Relaxed structures: amorphous Ta64Hf29La7 oxide

A learned potential made each cell by melting and quenching, and DFT then relaxed it at 0 K.

A cell of the glass, with its volume free (Hf9La2O71Ta20), relaxed in r2SCAN+rVV10:
102
Lattice="11.0286 0 0 0 11.0286 0 0 0 11.0286" pbc="T T T"
O 4.899 1.014 0.001
O 0.615 5.968 0.13
O 8.289 6.978 0.12
Hf 10.453 7.609 0.248
O 10.87 2.048 0.72
Ta 6.47 2.313 0.864
La 9.828 4.342 0.894
O 8.19 2.73 0.971
Ta 2.28 5.73 1.101
O 6.649 9.787 1.069
Ta 6.771 7.659 1.189
O 9.128 10.927 1.285
O 10.861 8.795 1.748
O 1.375 4.184 1.892
O 7.21 5.892 2.137
O 9.85 6.38 2.163
O 1.845 7.176 2.235
O 5.812 3.561 2.278
O 5.223 7.409 2.338
O 6.431 1.143 2.504
Hf 10.614 1.314 2.574
O 7.926 8.379 2.607
O 3.524 5.097 2.7
Hf 7.595 10.419 2.9
Ta 1.222 8.975 3.024
O 3.104 9.244 3.014
O 0.826 10.833 3.013
O 9.82 3.184 3.119
O 3.674 2.302 3.204
Hf 5.487 5.486 3.258
O 5.688 9.999 3.424
O 9.03 0.653 3.593
Ta 2.388 3.633 3.56
Ta 8.633 6.614 3.58
Ta 5.521 2.256 3.928
O 0.932 2.415 3.903
Ta 4.572 8.743 4.111
O 0.936 4.991 4.427
O 9.24 5.133 4.6
O 6.935 6.198 4.609
O 4.399 6.823 4.733
Ta 10.563 3.813 4.82
O 5.392 3.987 4.758
O 9.312 7.93 4.751
O 0.897 8.426 4.82
O 7.259 2.166 4.887
O 7.568 10.366 5.054
O 2.919 3.946 5.435
Ta 8.553 0.988 5.524
O 4.705 1.509 5.538
O 6.138 8.529 5.547
O 3.776 9.575 5.624
O 10.111 10.536 5.591
O 10.227 1.986 5.807
O 2.098 0.584 5.852
La 2.326 6.351 5.978
Ta 10.403 8.576 6.222
Hf 6.081 6.663 6.395
Ta 0.465 0.464 6.644
Hf 4.467 3.34 6.716
O 10.539 4.344 6.795
Ta 3.744 0.051 6.889
O 0.037 6.956 6.91
Ta 7.042 9.691 6.895
O 4.541 5.562 7.057
O 8.054 0.392 7.232
O 8.766 8.656 7.344
O 0.45 9.751 7.413
O 6.349 3.361 7.478
O 5.483 10.537 7.517
O 7.558 5.927 7.746
O 6.343 8.063 7.863
O 4.021 1.638 8.025
O 0.772 1.684 8.027
O 3.246 7.584 8.155
Ta 10.92 5.368 8.305
O 1.72 5.566 8.284
O 2.809 10.244 8.267
O 3.578 3.868 8.467
Ta 6.922 4.446 8.903
Hf 3.756 5.77 9.161
O 9.842 6.631 9.232
Hf 7.916 7.672 9.162
O 7.319 9.898 9.245
O 10.094 0.709 9.581
O 0.084 3.853 9.636
O 5.723 5.752 9.631
Ta 2.669 8.709 9.553
O 8.508 4.177 9.732
Ta 0.458 2.047 9.907
Hf 3.884 2.561 9.947
O 0.958 8.599 10.205
O 9.343 8.992 10.175
O 5.867 3.277 10.314
O 2.183 1.664 10.415
O 6.12 8.148 10.478
O 4.001 9.662 10.524
Ta 5.788 10.293 10.486
Ta 8.821 10.784 10.482
O 7.193 0.807 10.609
O 3.1 7.032 10.693
O 3.304 4.461 10.855

A cell of the glass, with its volume free (Hf9La2O71Ta20), relaxed in r2SCAN+rVV10:
102
Lattice="11.1632 0 0 0 11.1632 0 0 0 11.1632" pbc="T T T"
O 6.566 4.048 0.028
O 9.164 4.819 0.018
Hf 10.784 6.144 0.044
O 1.617 6.525 0.006
O 10.48 10.532 0.026
O 7.273 8.049 0.103
O 4.611 10.223 0.197
O 9.996 7.943 0.493
O 0.713 1.4 0.608
O 4.58 2.007 0.915
O 0.228 4.244 0.893
Ta 1.062 10.557 0.922
Ta 2.425 2.242 1.017
Ta 9.752 3.186 1.329
O 2.801 0.334 1.419
O 6.615 10.226 1.577
Ta 4.92 0.102 1.688
O 6.16 6.316 1.676
Hf 6.138 3.298 1.845
O 4.531 4.465 1.896
O 8.812 9.533 1.901
O 9.377 1.206 2.21
O 10.872 6.325 2.184
Hf 6.936 8.178 2.227
O 0.592 9.282 2.198
O 6.502 1.288 2.404
O 8.216 3.638 2.402
O 2.307 3.263 2.52
O 2.554 6.217 2.662
Ta 10.164 8.033 2.721
Hf 1.037 4.851 2.805
O 10.89 3.021 2.911
Ta 4.378 6.071 2.867
Ta 7.921 11.027 2.945
O 8.446 7.319 3.115
O 5.181 7.872 3.269
O 4.442 10.471 3.267
O 0.932 0.517 3.357
Ta 10.535 1.304 3.903
O 6.137 3.663 3.864
O 6.986 9.717 3.998
O 9.626 10.484 4.032
O 10.956 7.971 4.346
O 8.246 1.13 4.579
Hf 8.053 3.261 4.621
O 4.424 5.362 4.575
O 0.494 4.927 4.651
Ta 4.958 9.209 4.843
La 1.15 9.722 4.858
O 3.237 8.67 5.029
O 10.005 2.804 5.183
O 8.729 4.948 5.369
Ta 5.21 3.835 5.594
O 10.88 0.546 5.74
O 4.035 2.452 5.839
O 4.897 10.753 5.872
Ta 10.489 4.553 6.084
O 5.799 7.91 6.127
Ta 9.144 10.907 6.075
O 6.818 3.032 6.167
O 9.683 9.227 6.504
O 10.826 6.316 6.705
O 2.181 10.717 6.825
O 7.339 10.91 6.75
O 0.772 3.56 6.984
O 5.444 5.117 7.041
Hf 3.847 0.742 7.071
O 8.28 7.073 7.286
Ta 6.475 6.715 7.404
Ta 10.097 7.642 7.799
O 0.633 8.63 7.837
O 9.261 0.649 7.963
O 9.417 4.113 8
O 5.478 1.191 8.203
O 2.994 2.25 8.245
Ta 7.234 0.415 8.509
Ta 1.552 3.382 8.646
Ta 1.829 9.888 8.567
O 2.084 5.211 8.818
O 3.696 10.556 8.757
O 3.037 8.086 8.886
O 0.715 0.128 8.993
O 5.8 7.461 8.963
O 7.377 2.404 9.111
O 7.219 5.396 9.134
O 6.418 10.014 9.14
O 9.214 8.836 9.215
O 10.437 6.537 9.305
O 0.062 2.697 9.48
Ta 8.424 3.95 9.513
La 4.943 2.986 9.671
Hf 10.233 0.915 9.782
Hf 4.753 9.14 9.755
Ta 2.977 6.506 9.945
O 4.476 5.24 9.974
O 8.307 0.006 10.252
O 2.613 3.181 10.591
O 1.843 9.668 10.671
Hf 6.114 6.181 10.79
O 9.19 2.367 10.887
Ta 8.755 9.328 10.902
O 4.391 7.445 11.06

A cell of the glass, with its volume free (Hf9La2O71Ta20), relaxed in r2SCAN+rVV10:
102
Lattice="11.1476 0 0 0 11.1476 0 0 0 11.1476" pbc="T T T"
O 0.725 0.517 0.025
Hf 9.385 4.563 0.009
Ta 7.292 7.245 0.186
O 2.95 5.854 0.725
O 9.02 6.578 0.816
Ta 1.589 1.891 0.968
O 6.89 2.928 1.004
O 11.088 5.254 1.133
O 7.696 0.388 1.239
O 7.364 8.728 1.352
O 4.786 10.751 1.466
Ta 4.563 6.115 1.59
O 0.517 9.034 1.606
Ta 6.01 1.322 1.865
O 0.027 2.541 1.945
O 8.84 4.209 1.945
O 6.701 6.05 1.934
O 4.996 4.224 2.043
O 2.057 0.578 2.331
O 2.409 3.227 2.426
O 4.441 7.783 2.486
Ta 6.997 4.267 2.592
Hf 9.81 5.934 2.681
Ta 7.851 10.006 2.666
O 4.372 1.712 2.781
O 9.637 10.24 2.837
Ta 3.552 10.843 2.96
O 2.53 9.241 3.283
O 6.822 2.463 3.39
O 6.514 0.127 3.473
Ta 0.776 3.408 3.472
O 3.501 5.678 3.481
O 9.85 7.678 3.538
Hf 0.206 9.248 3.61
Hf 4.038 3.522 3.837
O 0.171 5.169 3.882
O 8.266 5.161 4.076
Ta 3.318 7.522 4.069
O 7.46 8.925 4.142
O 5.841 4.629 4.344
O 0.549 10.981 4.532
O 1.32 7.593 4.572
O 4.002 11.02 4.723
O 0.061 2.342 4.804
O 2.235 3.535 4.886
O 8.598 0.631 5.163
Ta 6.756 1.44 5.185
O 4.89 2.239 5.282
O 4.447 8.027 5.333
Hf 8.699 8.014 5.389
O 10.17 9.368 5.428
Ta 7.17 4.963 5.728
Ta 10.31 0.191 5.774
Ta 0.875 6.176 5.848
O 7.491 2.986 5.929
O 9.977 6.446 5.905
O 7.127 6.816 6.036
O 2.827 5.925 6.102
O 2.192 1.094 6.265
O 6.019 0.312 6.539
Ta 1.275 2.705 6.547
Ta 4.009 0.583 6.622
O 0.305 4.461 6.74
O 10.748 1.681 6.999
O 5.612 4.727 7.032
O 8.016 9.095 7.095
O 3.669 10.073 7.191
O 3.093 3.395 7.307
La 5.608 8.738 7.393
O 0.746 6.882 7.491
O 8.212 4.891 7.563
O 10.08 10.551 7.593
Ta 3.771 5.332 7.68
Hf 10.053 5.756 7.894
O 4.579 6.829 8.305
O 9.663 7.55 8.544
O 3.884 1.242 8.611
O 1.325 2.393 8.555
Ta 8.986 9.275 8.722
Hf 6.616 4.3 8.831
O 7.115 2.463 9.046
O 2.426 5.039 9.08
La 10.652 1.037 9.241
O 4.664 4.014 9.328
O 5.489 9.97 9.313
Ta 2.985 2.932 9.38
O 8.35 11.135 9.631
O 10.665 4.974 9.652
O 7.628 8.323 9.831
O 10.56 9.729 9.923
O 7.643 5.288 10.285
Hf 4.29 11.038 10.275
O 1.052 7.518 10.464
Ta 7.643 1.431 10.571
O 2.67 9.892 10.639
O 9.242 2.535 10.686
Hf 1.324 5.568 10.764
O 1.592 3.444 10.864
O 5.756 1.185 10.983
O 3.23 1.714 10.966
Ta 0.93 9.293 10.99
O 5.432 6.821 11.137

A cell of the glass, with its volume free (Hf9La3O70Ta19), relaxed in r2SCAN+rVV10:
101
Lattice="11.0228 0 0 0 11.0228 0 0 0 11.0228" pbc="T T T"
Ta 9.733 8.371 0.025
Ta 1.268 1.042 0.187
O 0.663 8.182 0.239
O 8.314 4.187 0.284
O 0.148 4.339 0.375
O 9.668 10.191 0.502
O 7.21 10.503 0.477
O 5.141 1.002 0.607
O 8.17 7.239 0.63
O 4.912 3.864 0.926
O 1.519 10.365 0.93
Hf 9.903 3.044 1.029
O 4.762 6.613 1.176
O 2.667 1.782 1.337
O 8.292 1.725 1.6
O 5.214 9.307 1.601
O 1.699 5.953 1.739
O 0.316 1.757 1.799
Ta 4.496 2.215 1.781
Ta 8.462 10.803 1.953
O 10.084 8.035 2.081
O 2.669 8.32 2.321
Ta 4.416 7.98 2.61
Hf 8.293 7.338 2.682
Hf 0.753 9.189 2.652
O 9.34 3.67 2.832
O 7.689 9.205 2.78
O 2.998 3.56 2.944
O 10.115 10.476 2.901
Ta 2.517 5.302 3.235
O 5.811 2.206 3.281
O 6.853 4.453 3.311
O 3.842 0.961 3.408
Hf 1.788 1.603 3.434
Ta 7.825 2.679 3.387
O 7.916 0.587 3.725
O 4.143 6.118 3.79
O 6.49 7.151 3.837
O 1.359 10.734 3.879
O 9.417 6.554 4.142
O 0.798 8.003 4.291
O 4.331 8.872 4.364
O 0.315 2.24 4.595
O 1.341 5.343 4.692
Ta 6.106 5.426 4.724
La 10.051 0.423 5.047
Ta 4.563 1.767 5.029
La 6.671 9.67 4.984
O 2.773 2.357 5.201
O 8.421 2.584 5.151
O 5.169 3.665 5.326
Ta 10.869 6.635 5.252
O 8.909 9.201 5.381
O 7.668 5.216 5.65
O 6.056 0.811 5.822
O 3.579 0.036 6.146
Hf 3.343 9.04 6.118
O 10.346 4.945 6.187
La 1.149 3.444 6.512
O 2.436 7.263 6.641
Hf 8.72 3.911 6.742
O 5.555 5.742 6.818
O 10.534 7.647 6.81
O 5.073 8.651 6.886
O 4.383 2.088 7.317
O 10.08 2.382 7.342
O 3.245 4.517 7.301
Ta 9.075 8.848 7.282
O 7.488 10.168 7.272
O 10.239 10.56 7.328
O 6.884 2.951 7.45
Ta 5.156 3.948 7.473
O 7.804 7.457 7.523
O 1.453 1.364 7.691
Hf 6.655 0.866 7.826
Ta 3.154 0.697 8.064
Ta 2.604 6.147 8.151
O 2.637 9.819 8.156
Hf 5.965 7.496 8.254
Ta 10.259 0.967 8.607
O 8.629 4.752 8.564
O 1.046 5.244 8.63
O 8.434 0.979 8.906
O 5.178 0.215 9.021
O 4.281 6.628 9.043
O 9.404 8.839 9.249
O 5.139 4.012 9.307
O 1.844 7.554 9.34
O 6.144 8.82 9.703
O 0.577 10.725 9.672
O 2.727 1.115 9.912
O 6.511 6.1 9.926
Ta 1.907 9.309 10.041
Ta 8.345 5.585 10.167
O 10.072 6.481 10.242
O 10.71 1.912 10.321
O 2.895 5.22 10.435
O 3.624 9.435 10.64
Ta 4.734 5.376 10.743
Hf 1.002 5.951 10.775
Ta 5.5 10.169 10.828

A cell of the glass, with its volume free (Hf9La2O71Ta20), relaxed in r2SCAN+rVV10:
102
Lattice="11.1915 0 0 0 11.1915 0 0 0 11.1915" pbc="T T T"
O 9.021 3.585 0.012
O 3.45 1.297 0.324
O 7.249 6.332 0.32
O 7.978 9.009 0.282
O 4.446 6.78 0.418
O 6.084 0.702 0.494
Hf 1.072 9.728 0.472
Hf 7.492 2.141 0.563
La 11.034 2.097 0.563
O 5.812 3.617 0.648
O 4.578 9.7 0.792
O 8.866 0.729 0.915
Ta 3.676 3.017 1.023
Ta 5.741 5.52 1.011
O 2.226 8.215 1.149
O 10.641 9.417 1.469
Ta 2.611 6.382 1.645
O 1.957 3.027 1.845
O 3.854 4.866 1.84
Hf 8.882 10.059 1.772
O 2.233 10.492 2.062
Ta 3.586 9.266 2.307
O 0.062 0.827 2.396
O 7.935 2.82 2.427
O 4.641 2.377 2.608
O 1.258 5.574 2.567
O 6.065 6.009 2.81
O 10.592 3.55 2.924
O 3.5 7.405 3.106
O 8.585 8.469 3.173
Hf 1.276 3.839 3.657
O 8.385 5.367 3.743
O 4.706 9.911 3.671
O 8.96 10.892 3.73
Ta 8.918 3.567 3.78
Hf 10.853 0.48 4.182
O 6.419 0.952 4.547
Hf 4.982 2.586 4.46
Ta 6.606 5.368 4.558
O 2.881 2.928 4.662
O 6.952 3.508 4.748
O 11.021 9.461 4.718
O 9.338 1.876 4.902
O 4.787 4.743 4.871
Ta 9.053 8.941 4.884
O 1.507 0.016 4.957
O 0.543 2.349 5.075
O 1.26 5.355 5.13
O 7.246 9.711 5.348
O 2.674 8.722 5.374
Hf 5.291 10.529 5.415
O 4.087 1.013 5.565
Ta 8.004 0.502 5.661
O 9.715 4.262 5.675
O 9.55 7.331 5.741
La 3.201 6.5 5.754
Ta 2.213 1.591 6.01
Ta 1.26 9.578 6.107
O 9.424 10.589 6.195
Hf 10.896 5.831 6.338
O 6.897 6.092 6.277
O 4.848 9.063 6.714
Ta 10.215 2.727 6.855
O 0.834 7.632 6.852
O 6.478 0.321 7.034
O 8.346 1.846 7.077
O 2.342 10.964 7.212
O 0.29 1.316 7.34
O 0.469 3.996 7.29
O 2.769 2.521 7.52
O 6.174 3.657 7.702
O 4.78 6.527 7.672
O 0.339 9.777 7.929
Ta 6.406 5.512 8.134
Ta 6.536 1.845 8.269
O 2.544 5.464 8.277
O 10.626 6.114 8.337
O 9.545 3.465 8.464
Ta 5.071 8.497 8.455
Ta 11.002 8.012 8.668
Hf 1.803 3.659 8.889
O 9.229 8.505 8.938
Ta 1.281 0.177 8.95
O 8.067 5.582 9.023
O 6.683 7.594 8.97
O 5.002 1.327 9.203
O 3.5 7.954 9.335
O 5.484 10.011 9.417
O 7.611 1.87 9.717
O 1.362 1.874 9.769
O 5.384 5.315 9.803
Ta 3.544 6.051 9.784
Ta 9.735 4.758 9.906
O 2.636 10.586 10.02
O 0.29 4.174 10.233
O 0.722 8.301 10.195
Ta 8.18 7.576 10.338
O 3.272 3.896 10.423
O 0.049 11.001 10.374
Ta 4.655 0.026 10.727
O 9.736 6.553 10.751
O 2.097 6.049 10.988

A cell of the glass, with its volume free (Hf9La2O71Ta20), relaxed in r2SCAN+rVV10:
102
Lattice="11.1134 0 0 0 11.1134 0 0 0 11.1134" pbc="T T T"
O 10.763 2.226 0.019
Ta 2.745 6.816 0.022
Ta 0.788 3.81 0.079
O 2.396 8.568 0.535
O 7.564 1.297 0.632
O 10.49 4.868 0.691
Ta 5.668 6.074 0.733
O 2.998 0.274 0.827
O 9.368 7.049 0.778
O 0.194 10.789 0.854
Ta 6.88 3.153 1.279
O 1.603 2.935 1.483
O 3.785 6.027 1.564
O 6.226 7.597 1.608
O 7.992 9.9 1.589
Ta 0.312 1.331 1.674
O 1.342 6.342 1.665
O 5.398 2.002 1.795
O 6.314 4.847 2.051
Hf 8.179 7.951 2.084
Hf 3.95 0.742 2.503
O 8.051 2.897 2.744
Hf 10.539 6.091 2.681
O 5.232 10.362 2.693
O 10.029 1.504 2.814
O 1.698 0.782 2.928
O 8.504 5.982 2.875
La 7.334 0.596 3.106
O 9.949 8.259 3.143
Ta 2.602 6.487 3.207
O 10.861 4.252 3.566
O 3.853 7.775 3.595
O 1.001 7.208 4.019
O 7.197 7.873 4.04
Hf 5.421 8.913 4.144
O 2.591 4.964 4.206
O 5.442 1.648 4.281
Ta 9.406 2.863 4.396
O 3.452 0.058 4.512
O 2.666 2.417 4.709
Ta 7.789 6.008 4.748
O 8.017 4.158 4.803
O 0.797 9.894 4.791
Ta 1.548 0.514 4.852
O 9.839 6.455 4.867
Ta 10.695 8.359 4.917
O 8.582 1.321 5.001
O 0.191 1.941 4.996
O 6.665 10.414 5.021
Hf 1.177 3.834 5.205
O 5.911 5.857 5.289
O 9.437 9.709 5.468
Ta 4.262 1.692 5.642
O 4.695 8.812 5.925
O 10.12 3.868 6.094
O 4.673 3.457 6.302
Ta 7.982 10.551 6.339
O 0.835 5.462 6.5
O 2.269 0.778 6.647
O 8.217 6.17 6.654
O 3.398 6.15 6.797
O 10.549 7.731 6.839
Ta 5.1 5.233 6.877
O 4.967 0.664 7.128
O 1.955 3.304 7.07
O 1.926 8.753 7.092
Ta 10.009 5.569 7.153
O 8.101 0.865 7.432
Hf 3.835 8.147 7.487
O 7.527 9.105 7.505
O 5.63 6.978 7.933
O 6.4 4.382 8.105
Hf 1.997 5.053 8.219
O 11.067 1.191 8.312
Ta 1.669 1.698 8.257
Ta 0.716 8.038 8.303
O 3.945 4.683 8.638
O 9.487 4.476 8.694
O 0.205 6.146 8.731
O 4.378 9.609 8.699
Ta 7.225 7.709 8.776
O 8.963 7.028 8.948
Ta 4.597 0.355 9.009
O 3.707 2.177 9.093
O 2.395 7.258 9.106
O 6.192 1.779 9.185
La 8.931 2.037 9.222
O 2.49 0.174 9.272
O 1.177 3.327 9.333
Ta 5.26 3.412 9.281
O 0.406 9.292 9.582
O 8.704 10.901 9.832
O 7.003 8.806 10.224
O 7.029 6.204 10.417
O 1.995 5.183 10.473
Hf 8.984 5.578 10.455
O 4.488 6.851 10.483
O 5.531 10.967 10.585
Hf 1.758 10.247 10.885
O 8.076 3.805 10.984
O 5.408 4.032 11.036
Ta 7.38 10.616 11.006
